Relaxed structures from a DFT study of Al on Si's site at the Si core of the basal 90° Shockley partial in SiC (P63mc)

They can include metastable forms and reference structures, such as a clean host or a free molecule. Learned potentials proposed many of the starting structures, and made any amorphous part.

The defect in the dipole's cell (AlC448Si447, charge -1), relaxed in r2SCAN:
896
Lattice="19.5527 -20.1928 -1.5565 17.7566 20.1928 1.5522 0 0 12.3107" pbc="T T T"
Si 8.974 -2.387 -0.185
C 8.889 -5.503 -0.063
C 17.582 -17.964 -0.014
Si 19.369 -17.342 -0.009
C 19.456 -15.449 -0.01
Si 15.932 -14.799 -0.011
Si 21.242 -14.824 -0.011
C 15.971 -12.905 -0.012
C 21.284 -12.921 -0.013
Si 14.206 -12.274 -0.01
Si 19.511 -12.288 -0.012
Si 24.853 -12.309 -0.02
C 14.206 -10.397 -0.014
C 19.521 -10.395 -0.011
C 24.866 -10.398 -0.014
Si 12.428 -9.792 -0.013
Si 17.741 -9.766 -0.011
Si 23.084 -9.755 -0.012
Si 28.433 -9.76 -0.016
C 12.412 -7.915 -0.019
C 17.721 -7.872 -0.01
C 23.076 -7.844 -0.009
C 28.442 -7.832 -0.009
Si 8.883 -7.354 -0.035
Si 14.171 -7.283 -0.012
Si 19.49 -7.24 -0.009
Si 24.858 -7.196 -0.008
Si 30.235 -7.205 -0.017
C 14.13 -5.405 -0.009
C 19.437 -5.35 -0.008
C 24.829 -5.286 -0.003
C 30.262 -5.291 -0.021
Si 10.645 -4.888 -0.019
Si 5.409 -4.812 -0.021
Si 15.875 -4.748 -0.007
Si 21.202 -4.705 -0.009
Si 32.083 -4.69 -0.011
Si 26.62 -4.615 0.031
C 10.653 -3.056 -0.009
C 5.491 -2.925 -0.019
C 15.774 -2.857 0.001
C 21.086 -2.81 -0.011
C 32.168 -2.79 -0.017
Si 13.989 -2.254 0.003
Si 3.79 -2.238 0.01
Si 19.267 -2.197 -0.005
Si 24.644 -2.112 0.013
Si 30.379 -2.111 -0.033
C 13.784 -0.366 0.027
C 19.055 -0.312 -0.003
C 36.013 -0.304 -0.006
C 26.564 -2.685 0.091
C 4.056 -0.345 0.071
Si 5.932 0.243 0.122
Si 11.991 0.228 0.071
Si 27.174 0.542 0.374
Si 9.406 0.204 1.201
C 8.072 -3.028 1.362
Si 25.081 0.544 1.405
C 8.968 2.095 1.413
C 20.234 -17.98 1.533
C 22.121 -15.465 1.529
C 16.807 -15.432 1.527
Si 23.919 -14.851 1.522
Si 18.581 -14.809 1.527
C 13.336 -12.87 1.528
C 18.624 -12.912 1.527
C 23.954 -12.939 1.521
Si 16.855 -12.283 1.526
Si 22.178 -12.295 1.525
C 11.549 -10.41 1.526
C 16.86 -10.397 1.526
C 22.191 -10.394 1.527
C 27.54 -10.409 1.523
Si 9.773 -9.809 1.523
Si 15.083 -9.777 1.527
Si 20.408 -9.762 1.528
Si 25.76 -9.753 1.525
C 9.764 -7.941 1.511
C 15.063 -7.892 1.525
C 20.392 -7.861 1.529
C 25.762 -7.832 1.529
Si 11.53 -7.326 1.525
Si 16.824 -7.257 1.529
Si 22.168 -7.224 1.53
Si 27.549 -7.186 1.535
C 6.256 -5.455 1.515
C 11.509 -5.463 1.529
C 16.773 -5.37 1.532
C 22.119 -5.33 1.531
C 27.558 -5.269 1.547
Si 8.03 -4.877 1.457
Si 13.242 -4.788 1.529
Si 18.527 -4.725 1.532
Si 23.893 -4.673 1.534
Si 29.386 -4.654 1.533
C 2.89 -2.871 1.541
C 13.168 -2.896 1.541
C 18.413 -2.832 1.534
C 23.776 -2.78 1.536
C 29.459 -2.762 1.532
Si 6.373 -2.358 1.526
Si 11.396 -2.311 1.526
Si 16.611 -2.216 1.541
Si 21.94 -2.172 1.533
Si 33.117 -2.171 1.527
C 21.692 -0.291 1.531
C 33.361 -0.281 1.5
Si 19.894 0.329 1.54
Si 35.159 0.338 1.524
Si 29.937 0.4 1.51
C 14.381 2.178 1.55
C 19.721 2.221 1.541
C 30.121 2.248 1.486
C 24.891 2.392 1.54
Si 5.182 2.797 1.544
Si 10.752 2.757 1.515
Si 16.153 2.822 1.545
Si 21.468 2.865 1.539
Si 31.847 2.882 1.535
C 5.25 4.698 1.535
C 10.688 4.66 1.53
C 16.066 4.712 1.542
C 21.394 4.75 1.545
C 31.919 4.778 1.543
Si 7.056 5.308 1.508
Si 12.469 5.316 1.539
Si 17.838 5.355 1.542
C 7.078 7.23 1.527
C 12.443 7.226 1.54
C 17.797 7.251 1.543
C 23.117 7.284 1.547
C 28.419 7.336 1.533
Si 10.654 7.855 1.537
Si 16.013 7.87 1.543
Si 21.342 7.887 1.544
Si 26.651 7.917 1.546
C 10.658 9.772 1.542
C 16.006 9.764 1.544
C 21.328 9.766 1.542
C 26.641 9.781 1.538
Si 14.229 10.402 1.544
Si 19.558 10.396 1.543
Si 24.867 10.384 1.54
C 14.252 12.307 1.547
C 19.571 12.287 1.544
C 24.865 12.253 1.535
Si 16.04 12.93 1.546
Si 21.347 12.899 1.542
C 16.097 14.823 1.549
C 21.389 14.781 1.543
Si 17.892 15.45 1.549
Si 27.668 -2.086 1.607
C 11.155 -0.421 1.592
C 1.346 -0.317 1.551
C 16.391 -0.331 1.558
Si 3.152 0.303 1.567
Si 14.57 0.285 1.583
C 3.355 2.194 1.551
Si 26.656 2.983 1.61
C 26.663 4.847 1.573
Si 23.148 5.403 1.551
Si 28.43 5.463 1.558
C 18.006 17.346 1.555
Si 16.256 17.995 1.552
C 28.163 -0.243 1.731
C 6.746 -0.522 1.758
C 8.278 -0.527 2.471
Si 8.809 -2.358 2.905
Si 8.883 -7.341 3.045
C 8.878 -5.479 3.02
Si 10.618 -4.832 3.049
Si 24.686 -2.114 3.044
C 24.409 -0.234 3.002
C 30.817 -0.25 3.015
Si 22.556 0.362 3.05
Si 7.941 2.719 2.971
C 7.955 4.642 3.026
C 17.578 -17.964 3.065
Si 19.366 -17.341 3.068
C 19.454 -15.447 3.067
Si 15.944 -14.785 3.067
Si 21.24 -14.822 3.066
C 15.979 -12.896 3.068
C 21.283 -12.92 3.064
Si 14.208 -12.276 3.067
Si 19.51 -12.288 3.066
Si 24.855 -12.311 3.058
C 14.208 -10.4 3.068
C 19.52 -10.395 3.067
C 24.867 -10.399 3.064
Si 12.431 -9.796 3.064
Si 17.74 -9.767 3.067
Si 23.084 -9.755 3.066
Si 28.433 -9.759 3.064
C 12.418 -7.925 3.059
C 17.72 -7.873 3.068
C 23.077 -7.845 3.068
C 28.442 -7.831 3.074
Si 14.173 -7.284 3.063
Si 19.489 -7.241 3.068
Si 24.859 -7.197 3.068
Si 30.235 -7.204 3.076
C 14.133 -5.406 3.064
C 19.435 -5.351 3.071
C 24.832 -5.289 3.069
C 30.264 -5.291 3.084
Si 5.409 -4.818 3.065
Si 15.874 -4.746 3.07
Si 21.2 -4.706 3.07
Si 32.088 -4.695 3.074
Si 26.623 -4.617 3.075
C 5.497 -2.94 3.073
C 10.575 -2.936 3.056
C 15.771 -2.853 3.078
C 21.08 -2.815 3.071
C 32.184 -2.804 3.079
C 26.573 -2.688 3.078
Si 3.785 -2.248 3.08
Si 13.98 -2.248 3.085
Si 19.265 -2.198 3.074
Si 30.413 -2.104 3.07
C 13.699 -0.365 3.14
C 3.974 -0.349 3.11
C 19.045 -0.314 3.073
C 36.002 -0.302 3.075
Si 5.766 0.24 3.146
Si 0.503 0.322 3.093
Si 17.247 0.312 3.086
Si 32.557 0.365 3.053
C 6.069 2.131 3.067
C 11.662 2.12 3.086
C 17.068 2.205 3.082
C 22.348 2.248 3.081
C 27.432 2.335 3.142
C 32.71 2.255 3.077
Si 2.487 2.831 3.092
Si 13.453 2.782 3.089
Si 18.824 2.844 3.079
Si 24.07 2.929 3.102
Si 34.479 2.87 3.076
Al 29.275 2.994 3.087
C 13.376 4.681 3.08
C 18.739 4.731 3.081
C 24.028 4.803 3.101
C 29.297 4.935 3.084
Si 9.758 5.279 3.065
Si 15.157 5.335 3.082
Si 20.501 5.373 3.082
Si 25.787 5.442 3.107
Si 31.056 5.44 3.082
C 9.758 7.208 3.075
C 15.121 7.239 3.082
C 20.461 7.263 3.082
C 25.769 7.313 3.091
Si 7.978 7.864 3.069
Si 13.333 7.861 3.081
Si 18.683 7.878 3.082
Si 23.996 7.902 3.086
Si 29.309 7.909 3.082
C 13.332 9.766 3.083
C 18.671 9.765 3.082
C 23.982 9.771 3.08
Si 11.553 10.42 3.081
Si 16.898 10.399 3.082
Si 22.211 10.39 3.081
C 11.569 12.342 3.085
C 16.919 12.297 3.084
C 22.216 12.271 3.08
Si 18.699 12.918 3.084
Si 23.99 12.868 3.073
Si 13.367 12.951 3.084
C 13.413 14.849 3.086
C 18.754 14.808 3.087
Si 20.539 15.428 3.084
Si 15.222 15.468 3.087
C 15.33 17.365 3.089
Si 18.912 17.98 3.095
Si 11.821 0.219 3.187
Si 27.869 0.579 3.439
Si 8.34 0.213 4.293
C 8.058 -3.007 4.496
Si 29.971 0.555 4.479
C 8.796 2.082 4.502
C 20.234 -17.978 4.606
Si 22.038 -17.359 4.61
C 22.12 -15.464 4.603
C 16.807 -15.434 4.606
Si 18.582 -14.81 4.607
Si 23.919 -14.849 4.596
C 13.322 -12.887 4.606
C 18.624 -12.912 4.606
C 23.954 -12.938 4.597
Si 16.855 -12.283 4.606
Si 22.178 -12.295 4.602
C 11.55 -10.406 4.605
C 16.86 -10.397 4.607
C 22.191 -10.394 4.604
C 27.539 -10.41 4.599
Si 9.773 -9.809 4.598
Si 15.084 -9.774 4.605
Si 20.409 -9.761 4.605
Si 25.76 -9.752 4.603
C 9.765 -7.944 4.584
C 15.063 -7.889 4.605
C 20.393 -7.859 4.607
C 25.761 -7.83 4.608
Si 11.529 -7.324 4.589
Si 16.824 -7.256 4.606
Si 22.17 -7.221 4.607
Si 27.545 -7.176 4.613
C 6.257 -5.462 4.597
C 11.507 -5.458 4.582
C 16.772 -5.37 4.609
C 22.126 -5.324 4.608
C 27.535 -5.245 4.625
Si 8.021 -4.868 4.556
Si 13.248 -4.798 4.603
Si 18.527 -4.725 4.61
Si 23.905 -4.666 4.607
Si 29.34 -4.601 4.609
C 2.892 -2.865 4.621
C 13.182 -2.917 4.613
C 18.411 -2.833 4.613
C 23.81 -2.765 4.599
C 29.339 -2.634 4.606
Si 11.415 -2.364 4.626
Si 6.377 -2.299 4.609
Si 16.612 -2.217 4.617
Si 21.952 -2.17 4.603
Si 33.127 -2.172 4.609
C 1.361 -0.317 4.641
C 16.405 -0.331 4.624
C 21.692 -0.292 4.58
C 33.362 -0.283 4.607
Si 14.596 0.287 4.64
Si 19.893 0.329 4.602
Si 35.157 0.339 4.617
Si 25.122 0.392 4.601
C 3.37 2.189 4.634
C 14.397 2.18 4.623
C 19.716 2.221 4.617
C 24.936 2.288 4.645
Si 10.683 2.684 4.598
Si 5.202 2.782 4.627
Si 16.161 2.825 4.621
Si 21.461 2.865 4.618
Si 31.885 2.929 4.628
C 10.655 4.619 4.61
C 5.257 4.688 4.615
C 16.071 4.714 4.62
C 21.391 4.752 4.621
C 26.66 4.833 4.649
C 31.941 4.809 4.619
Si 7.063 5.295 4.588
Si 12.452 5.296 4.616
Si 17.84 5.356 4.62
Si 23.141 5.416 4.627
Si 28.43 5.452 4.621
C 7.081 7.222 4.604
C 12.435 7.215 4.618
C 17.798 7.252 4.62
C 23.113 7.292 4.624
C 28.419 7.329 4.632
Si 10.652 7.855 4.614
Si 16.014 7.87 4.62
Si 21.34 7.89 4.622
Si 26.651 7.916 4.628
C 10.658 9.772 4.619
C 16.007 9.765 4.621
C 21.326 9.768 4.62
C 26.64 9.779 4.616
Si 14.23 10.405 4.621
Si 19.557 10.396 4.621
Si 24.868 10.385 4.617
C 14.252 12.31 4.623
C 19.571 12.287 4.622
C 24.866 12.257 4.612
Si 16.04 12.931 4.623
Si 21.346 12.898 4.62
C 16.096 14.824 4.625
C 21.389 14.779 4.621
Si 17.892 15.452 4.626
C 18.005 17.349 4.632
Si 16.253 17.996 4.63
Si 27.38 -2.061 4.675
C 6.595 -0.402 4.688
Si 3.179 0.298 4.666
C 30.176 2.363 4.691
Si 26.66 2.964 4.664
C 11.025 -0.534 4.836
C 26.895 -0.24 4.801
C 9.483 -0.554 5.513
Si 8.974 -2.387 5.97
C 17.589 -17.965 6.144
Si 19.374 -17.342 6.147
C 19.458 -15.448 6.145
Si 15.936 -14.798 6.143
Si 21.243 -14.823 6.144
C 15.97 -12.905 6.144
C 21.285 -12.92 6.142
Si 14.203 -12.277 6.142
Si 19.512 -12.288 6.144
Si 24.853 -12.309 6.135
C 14.205 -10.401 6.143
C 19.521 -10.395 6.144
C 24.866 -10.398 6.141
Si 12.429 -9.79 6.142
Si 17.742 -9.766 6.144
Si 23.084 -9.755 6.143
Si 28.433 -9.76 6.139
C 12.412 -7.914 6.137
C 17.721 -7.872 6.145
C 23.076 -7.844 6.146
C 28.442 -7.832 6.146
Si 8.883 -7.354 6.12
Si 14.171 -7.283 6.143
Si 19.49 -7.24 6.146
Si 24.858 -7.197 6.147
Si 30.235 -7.205 6.138
C 8.89 -5.503 6.092
C 14.13 -5.404 6.147
C 19.437 -5.35 6.148
C 30.262 -5.291 6.135
Si 10.645 -4.887 6.136
Si 5.409 -4.812 6.134
Si 15.875 -4.748 6.149
Si 21.202 -4.705 6.146
Si 32.083 -4.69 6.144
C 10.653 -3.056 6.146
C 5.491 -2.926 6.136
C 21.086 -2.81 6.144
C 32.167 -2.789 6.139
Si 19.267 -2.197 6.15
Si 30.378 -2.108 6.129
C 24.232 -0.261 6.104
C 36.013 -0.303 6.149
C 30.646 -0.231 6.084
Si 22.49 0.352 6.13
Si 32.495 0.373 6.125
C 11.688 2.121 6.141
Si 7.953 2.723 6.09
C 7.958 4.645 6.125
Si 9.759 5.283 6.144
Si 7.978 7.864 6.146
C 24.829 -5.287 6.152
Si 26.62 -4.617 6.187
C 15.774 -2.856 6.156
C 26.564 -2.688 6.248
Si 13.989 -2.254 6.158
Si 3.79 -2.238 6.166
Si 24.644 -2.113 6.167
C 13.784 -0.366 6.182
C 4.056 -0.345 6.226
C 19.055 -0.312 6.153
Si 11.991 0.229 6.226
Si 0.499 0.323 6.167
Si 17.241 0.311 6.166
C 6.1 2.141 6.183
C 17.066 2.204 6.162
C 22.335 2.247 6.156
C 32.719 2.256 6.163
C 27.512 2.354 6.225
Si 13.465 2.794 6.153
Si 18.824 2.841 6.159
Si 24.057 2.934 6.158
Si 29.277 2.939 6.172
Si 34.486 2.866 6.162
C 13.381 4.688 6.155
C 18.739 4.729 6.16
C 24.023 4.805 6.161
C 29.291 4.821 6.169
Si 15.16 5.338 6.156
Si 20.5 5.373 6.161
Si 25.784 5.439 6.177
Si 31.059 5.421 6.156
C 9.759 7.21 6.152
C 15.123 7.24 6.158
C 20.461 7.262 6.161
C 25.766 7.31 6.168
Si 13.334 7.86 6.156
Si 18.683 7.878 6.16
Si 23.994 7.902 6.163
Si 29.307 7.921 6.16
C 13.333 9.764 6.158
C 18.671 9.765 6.16
C 23.982 9.771 6.157
Si 11.555 10.415 6.159
Si 16.898 10.399 6.16
Si 22.211 10.39 6.158
C 11.575 12.33 6.163
C 16.918 12.297 6.162
C 22.216 12.27 6.158
Si 13.369 12.949 6.164
Si 18.699 12.919 6.161
Si 23.991 12.865 6.153
C 13.419 14.845 6.167
C 18.754 14.809 6.164
Si 20.539 15.43 6.163
Si 15.225 15.467 6.166
C 15.337 17.364 6.169
Si 18.913 17.981 6.174
Si 5.932 0.243 6.277
Si 27.173 0.539 6.523
Si 9.406 0.204 7.357
C 8.072 -3.027 7.518
Si 8.03 -4.877 7.612
Si 25.081 0.536 7.559
C 8.968 2.095 7.568
C 20.238 -17.98 7.688
C 22.122 -15.465 7.684
C 16.808 -15.432 7.682
Si 23.92 -14.85 7.677
Si 18.583 -14.809 7.682
C 13.325 -12.882 7.683
C 18.624 -12.912 7.682
C 23.955 -12.939 7.676
Si 16.855 -12.283 7.682
Si 22.178 -12.295 7.681
C 11.549 -10.409 7.682
C 16.86 -10.397 7.682
C 22.191 -10.394 7.682
C 27.54 -10.409 7.678
Si 9.773 -9.809 7.679
Si 15.084 -9.777 7.682
Si 20.408 -9.762 7.683
Si 25.76 -9.753 7.68
C 9.765 -7.942 7.666
C 15.064 -7.892 7.681
C 20.392 -7.861 7.685
C 25.762 -7.832 7.685
Si 11.53 -7.325 7.681
Si 16.824 -7.257 7.684
Si 22.167 -7.224 7.685
Si 27.549 -7.187 7.69
C 6.257 -5.456 7.671
C 11.509 -5.463 7.684
C 16.773 -5.37 7.687
C 22.119 -5.33 7.687
C 27.557 -5.271 7.703
Si 13.242 -4.787 7.684
Si 18.527 -4.725 7.687
Si 23.893 -4.674 7.689
Si 29.385 -4.656 7.688
C 2.89 -2.871 7.696
C 13.168 -2.896 7.697
C 18.412 -2.832 7.689
C 23.775 -2.781 7.691
C 29.455 -2.764 7.69
Si 6.373 -2.358 7.681
Si 11.396 -2.311 7.681
Si 16.611 -2.216 7.697
Si 21.94 -2.173 7.688
Si 33.118 -2.173 7.682
C 11.155 -0.421 7.747
C 1.347 -0.317 7.706
C 16.391 -0.331 7.713
C 21.691 -0.292 7.686
C 33.365 -0.283 7.656
Si 3.153 0.303 7.722
Si 14.57 0.285 7.738
Si 19.893 0.329 7.696
Si 35.163 0.337 7.68
Si 29.929 0.395 7.677
C 3.356 2.195 7.706
C 14.38 2.178 7.705
C 19.72 2.221 7.698
C 30.082 2.287 7.723
C 24.907 2.387 7.708
Si 5.183 2.797 7.699
Si 10.752 2.757 7.67
Si 16.152 2.822 7.701
Si 21.465 2.865 7.697
Si 31.858 2.89 7.698
C 5.25 4.698 7.69
C 10.688 4.66 7.686
C 16.066 4.712 7.697
C 21.393 4.751 7.701
C 26.663 4.847 7.728
C 31.921 4.779 7.698
Si 7.056 5.308 7.663
Si 12.469 5.316 7.694
Si 17.837 5.355 7.698
Si 23.146 5.404 7.706
Si 28.427 5.455 7.7
C 7.078 7.23 7.682
C 12.443 7.226 7.696
C 17.797 7.251 7.698
C 23.116 7.284 7.703
C 28.424 7.324 7.699
Si 10.654 7.855 7.693
Si 16.013 7.87 7.698
Si 21.341 7.887 7.7
Si 26.65 7.913 7.703
C 10.658 9.772 7.697
C 16.006 9.764 7.699
C 21.327 9.766 7.698
C 26.643 9.777 7.693
Si 14.229 10.402 7.699
Si 19.558 10.396 7.699
Si 24.868 10.382 7.695
C 14.252 12.308 7.702
C 19.571 12.287 7.7
C 24.866 12.251 7.69
Si 16.04 12.93 7.702
Si 21.347 12.899 7.697
C 16.097 14.823 7.704
C 21.389 14.781 7.698
Si 17.892 15.45 7.704
C 18.006 17.346 7.71
Si 16.256 17.996 7.707
Si 27.664 -2.091 7.763
Si 26.664 2.99 7.753
C 6.746 -0.522 7.913
C 28.156 -0.241 7.893
C 8.278 -0.527 8.627
Si 8.809 -2.358 9.061
Si 7.942 2.719 9.127
C 17.584 -17.965 9.218
Si 19.369 -17.341 9.223
C 19.455 -15.448 9.222
Si 15.947 -14.784 9.223
Si 21.241 -14.822 9.221
C 15.977 -12.897 9.222
C 21.283 -12.92 9.22
Si 14.206 -12.28 9.225
Si 19.51 -12.288 9.221
Si 24.855 -12.311 9.213
C 14.207 -10.403 9.221
C 19.521 -10.395 9.222
C 24.867 -10.399 9.219
Si 12.432 -9.795 9.219
Si 17.741 -9.767 9.222
Si 23.084 -9.756 9.221
Si 28.433 -9.759 9.22
C 12.419 -7.924 9.214
C 17.72 -7.874 9.223
C 23.077 -7.845 9.223
C 28.442 -7.832 9.229
Si 8.883 -7.341 9.2
Si 14.173 -7.284 9.218
Si 19.489 -7.241 9.224
Si 24.859 -7.198 9.224
Si 30.235 -7.206 9.231
C 8.878 -5.479 9.175
C 14.133 -5.405 9.219
C 19.435 -5.352 9.226
C 24.832 -5.289 9.225
C 30.264 -5.292 9.239
Si 5.409 -4.818 9.22
Si 10.618 -4.832 9.204
Si 15.874 -4.746 9.226
Si 21.2 -4.707 9.226
Si 32.089 -4.697 9.23
Si 26.623 -4.619 9.231
C 5.497 -2.94 9.228
C 10.575 -2.936 9.211
C 15.771 -2.852 9.233
C 21.08 -2.815 9.226
C 32.185 -2.805 9.234
C 26.571 -2.689 9.234
Si 3.785 -2.248 9.236
Si 13.98 -2.248 9.24
Si 19.264 -2.198 9.229
Si 24.684 -2.117 9.2
Si 30.414 -2.111 9.225
C 19.044 -0.315 9.228
C 30.822 -0.253 9.168
C 36.005 -0.303 9.23
C 24.408 -0.236 9.157
Si 0.505 0.322 9.248
Si 17.247 0.311 9.241
Si 22.555 0.361 9.205
Si 32.564 0.36 9.206
C 6.07 2.131 9.222
C 11.662 2.12 9.241
C 17.067 2.205 9.237
C 22.35 2.248 9.237
C 32.715 2.254 9.231
Si 2.49 2.831 9.248
Si 13.452 2.782 9.245
Si 18.822 2.844 9.234
Si 34.487 2.869 9.231
Si 29.278 2.996 9.246
C 7.955 4.642 9.181
C 13.376 4.681 9.236
C 18.738 4.731 9.236
C 29.298 4.851 9.238
Si 9.759 5.279 9.22
Si 15.157 5.335 9.237
Si 20.499 5.374 9.238
Si 31.068 5.433 9.237
C 9.758 7.208 9.23
C 15.121 7.239 9.237
C 20.46 7.263 9.238
C 25.767 7.312 9.246
Si 7.978 7.864 9.225
Si 13.333 7.861 9.237
Si 18.683 7.878 9.237
Si 23.994 7.903 9.241
Si 29.309 7.916 9.237
C 13.332 9.766 9.238
C 18.671 9.766 9.237
C 23.982 9.771 9.235
Si 11.553 10.419 9.236
Si 16.898 10.399 9.238
Si 22.211 10.39 9.236
C 11.569 12.342 9.24
C 16.919 12.297 9.24
C 22.216 12.271 9.235
Si 18.699 12.918 9.239
Si 23.991 12.868 9.229
Si 13.367 12.951 9.239
C 13.413 14.849 9.241
C 18.754 14.808 9.242
Si 20.539 15.428 9.24
Si 15.223 15.468 9.242
C 15.331 17.364 9.244
Si 18.912 17.98 9.25
C 13.699 -0.366 9.295
C 3.974 -0.349 9.265
Si 5.766 0.241 9.301
Si 11.821 0.22 9.342
C 27.524 2.377 9.303
Si 24.07 2.93 9.257
C 24.028 4.803 9.256
Si 25.784 5.443 9.262
Si 27.877 0.566 9.599
Si 8.34 0.213 10.448
Si 29.974 0.54 10.627
C 9.765 -7.944 10.739
Si 11.529 -7.324 10.744
C 11.507 -5.458 10.737
Si 8.021 -4.869 10.711
C 8.058 -3.007 10.651
C 21.692 -0.292 10.735
C 8.796 2.082 10.658
Si 7.064 5.295 10.743
C 20.234 -17.978 10.762
Si 22.038 -17.359 10.766
C 22.12 -15.464 10.759
C 16.806 -15.434 10.761
Si 18.582 -14.81 10.762
Si 23.919 -14.849 10.752
C 13.322 -12.888 10.763
C 18.624 -12.912 10.761
C 23.954 -12.938 10.752
Si 16.855 -12.283 10.762
Si 22.178 -12.295 10.758
C 11.55 -10.406 10.756
C 16.86 -10.397 10.762
C 22.191 -10.394 10.76
C 27.539 -10.41 10.755
Si 9.773 -9.809 10.754
Si 15.084 -9.774 10.76
Si 20.409 -9.761 10.761
Si 25.76 -9.753 10.758
C 15.063 -7.889 10.759
C 20.393 -7.859 10.762
C 25.761 -7.83 10.763
Si 16.824 -7.256 10.761
Si 22.17 -7.222 10.763
Si 27.544 -7.177 10.768
C 6.257 -5.462 10.752
C 16.772 -5.37 10.764
C 22.126 -5.325 10.764
C 27.535 -5.246 10.781
Si 13.248 -4.798 10.759
Si 18.526 -4.726 10.765
Si 23.904 -4.667 10.762
Si 29.339 -4.604 10.764
C 2.892 -2.865 10.776
C 13.182 -2.917 10.768
C 18.411 -2.833 10.768
C 23.809 -2.765 10.755
C 29.337 -2.637 10.759
Si 11.415 -2.364 10.781
Si 6.377 -2.299 10.764
Si 16.612 -2.217 10.772
Si 21.951 -2.171 10.758
Si 33.129 -2.174 10.764
Si 27.38 -2.062 10.83
C 6.595 -0.402 10.843
C 1.362 -0.317 10.796
C 16.404 -0.331 10.779
C 33.366 -0.285 10.76
Si 3.18 0.298 10.822
Si 14.595 0.287 10.796
Si 19.892 0.328 10.757
Si 35.161 0.338 10.771
Si 25.12 0.389 10.756
C 3.37 2.189 10.79
C 14.396 2.18 10.778
C 19.715 2.221 10.771
C 24.954 2.287 10.787
C 30.142 2.39 10.764
Si 10.683 2.684 10.754
Si 5.203 2.782 10.783
Si 16.16 2.825 10.776
Si 21.459 2.866 10.771
Si 31.892 2.934 10.772
Si 26.67 2.972 10.833
C 10.655 4.619 10.765
C 5.257 4.688 10.771
C 16.07 4.714 10.775
C 21.39 4.752 10.775
C 26.66 4.835 10.804
C 31.941 4.809 10.774
Si 12.452 5.296 10.771
Si 17.84 5.357 10.775
Si 23.14 5.417 10.782
Si 28.427 5.444 10.79
C 7.081 7.222 10.759
C 12.435 7.215 10.773
C 17.798 7.252 10.776
C 23.112 7.293 10.779
C 28.425 7.316 10.777
Si 10.652 7.855 10.77
Si 16.014 7.87 10.775
Si 21.339 7.89 10.777
Si 26.651 7.912 10.782
C 10.658 9.772 10.774
C 16.007 9.765 10.776
C 21.326 9.768 10.775
C 26.643 9.775 10.771
Si 14.23 10.404 10.776
Si 19.557 10.397 10.776
Si 24.869 10.384 10.773
C 14.252 12.31 10.778
C 19.571 12.287 10.777
C 24.867 12.256 10.767
Si 16.04 12.931 10.778
Si 21.346 12.898 10.775
C 16.097 14.824 10.78
C 21.389 14.779 10.777
Si 17.892 15.451 10.781
C 18.006 17.349 10.787
Si 16.254 17.995 10.785
C 11.025 -0.534 10.991
C 26.893 -0.232 10.954
C 9.483 -0.554 11.668
C 30.65 -0.236 12.222
Si 7.953 2.723 12.246
C 24.233 -0.26 12.26
Si 0.499 0.323 12.323
Si 17.241 0.311 12.321
Si 22.491 0.352 12.285
Si 32.496 0.372 12.276
C 6.1 2.141 12.339
C 11.688 2.121 12.297
C 17.066 2.204 12.318
C 22.336 2.247 12.303
C 32.715 2.256 12.302
Si 13.465 2.794 12.308
Si 18.824 2.841 12.314
Si 24.058 2.936 12.306
Si 29.279 2.936 12.331
Si 34.485 2.866 12.31
C 7.958 4.645 12.281
C 13.381 4.688 12.311
C 18.739 4.729 12.315
C 24.024 4.806 12.312
C 29.292 4.818 12.325
Si 9.759 5.283 12.3
Si 15.16 5.338 12.312
Si 20.501 5.373 12.316
Si 25.784 5.44 12.339
Si 31.059 5.421 12.319
C 9.759 7.21 12.307
C 15.123 7.24 12.313
C 20.461 7.263 12.316
C 25.766 7.311 12.321
Si 7.978 7.864 12.302
Si 13.334 7.859 12.311
Si 18.683 7.878 12.315
Si 23.994 7.902 12.318
Si 29.308 7.921 12.314
C 13.334 9.764 12.313
C 18.671 9.765 12.315
C 23.982 9.771 12.312
Si 11.555 10.415 12.314
Si 16.898 10.399 12.316
Si 22.211 10.39 12.314
C 11.575 12.33 12.318
C 16.918 12.297 12.317
C 22.216 12.27 12.313
Si 13.369 12.948 12.319
Si 18.699 12.919 12.317
Si 23.991 12.865 12.308
C 13.419 14.845 12.322
C 18.754 14.809 12.319
Si 20.539 15.43 12.318
Si 15.226 15.466 12.321
C 15.338 17.363 12.324
Si 18.914 17.98 12.33
C 27.512 2.356 12.381
